Relaxed structures from a DFT study of these cases:
- Ca4Zr3O10 (P21/c)
- Ruddlesden-Popper Ca4Zr3O10; stress-free
- perovskite CaZrO3; stress-free
- rock-salt CaO; stress-free

They can include metastable forms, forms that only their symmetry keeps from distorting, and reference structures, such as a clean host or a free molecule. Many lattices were held, and may come from another functional. Learned potentials proposed many of the starting structures, and made any amorphous part.

A crystal, started in the Ruddlesden–Popper n = 3 structure (Ca4Zr3O10), loosely relaxed in PBEsol with the lattice free:
{"group": "Pc", "cell": {"a": 14.126, "b": 5.623, "c": 5.772, "beta": 101.46}, "sites": [["Ca", "2a", 0.1455, 0.2408, 0.0288], ["Ca", "2a", 0.4204, 0.2433, 0.2702], ["Ca", "2a", 0.5834, 0.2555, 0.8471], ["Ca", "2a", 0.8672, 0.2453, 0.9908], ["O", "2a", 0.0295, 0.0572, 0.214], ["O", "2a", 0.1437, 0.3576, 0.621], ["O", "2a", 0.2552, 0.0534, 0.331], ["O", "2a", 0.3188, 0.4463, 0.9656], ["O", "2a", 0.4302, 0.1475, 0.6725], ["O", "2a", 0.5677, 0.3539, 0.2343], ["O", "2a", 0.6761, 0.0424, 0.6215], ["O", "2a", 0.7359, 0.4408, 0.0529], ["O", "2a", 0.8566, 0.1512, 0.3997], ["O", "2a", 0.9688, 0.4481, 0.7902], ["Zr", "2a", 0.0013, 0.2525, 0.5075], ["Zr", "2a", 0.29, 0.2494, 0.6529], ["Zr", "2a", 0.709, 0.2537, 0.3621]]}

A crystal, started in the Ruddlesden–Popper n = 3 structure (Ca4Zr3O10), relaxed in PBEsol with the lattice free:
{"group": "P2_1/c", "cell": {"a": 14.156, "b": 5.587, "c": 5.771, "beta": 100.95}, "sites": [["Ca", "4e", 0.0837, 0.5086, 0.2504], ["Ca", "4e", 0.358, 0.5119, 0.4856], ["O", "4e", 0.0715, 0.6017, 0.8449], ["O", "4e", 0.1811, 0.1978, 0.0537], ["O", "4e", 0.2447, 0.6937, 0.1874], ["O", "4e", 0.3572, 0.1092, 0.3907], ["O", "4e", 0.4669, 0.698, 0.2844], ["Zr", "2d", 0.5, 0, 0.5], ["Zr", "4e", 0.2125, 0.0008, 0.3646]]}

A crystal, started in the Ruddlesden–Popper n = 3 structure (Ca4Zr3O10), relaxed in r2SCAN+rVV10 with the lattice free:
{"group": "P2_1/c", "cell": {"a": 14.195, "b": 5.6, "c": 5.78, "beta": 100.94}, "sites": [["Ca", "4e", 0.0836, 0.508, 0.251], ["Ca", "4e", 0.3581, 0.5118, 0.4858], ["O", "4e", 0.0715, 0.6007, 0.8433], ["O", "4e", 0.1816, 0.1977, 0.0537], ["O", "4e", 0.2448, 0.694, 0.1867], ["O", "4e", 0.3573, 0.1088, 0.391], ["O", "4e", 0.4672, 0.6974, 0.2849], ["Zr", "2d", 0.5, 0, 0.5], ["Zr", "4e", 0.2127, 0.0008, 0.3648]]}

A crystal, started in the Ruddlesden–Popper n = 3 structure (Ca4Zr3O10), relaxed in LDA with the lattice free:
{"group": "P2_1/c", "cell": {"a": 14.009, "b": 5.531, "c": 5.726, "beta": 100.9}, "sites": [["Ca", "4e", 0.0834, 0.5073, 0.2497], ["Ca", "4e", 0.3578, 0.5132, 0.4882], ["O", "4e", 0.0712, 0.6047, 0.8477], ["O", "4e", 0.18, 0.1971, 0.0535], ["O", "4e", 0.2457, 0.6929, 0.1889], ["O", "4e", 0.3572, 0.1127, 0.389], ["O", "4e", 0.4657, 0.6972, 0.2845], ["Zr", "2d", 0.5, 0, 0.5], ["Zr", "4e", 0.2125, 0.0008, 0.3655]]}
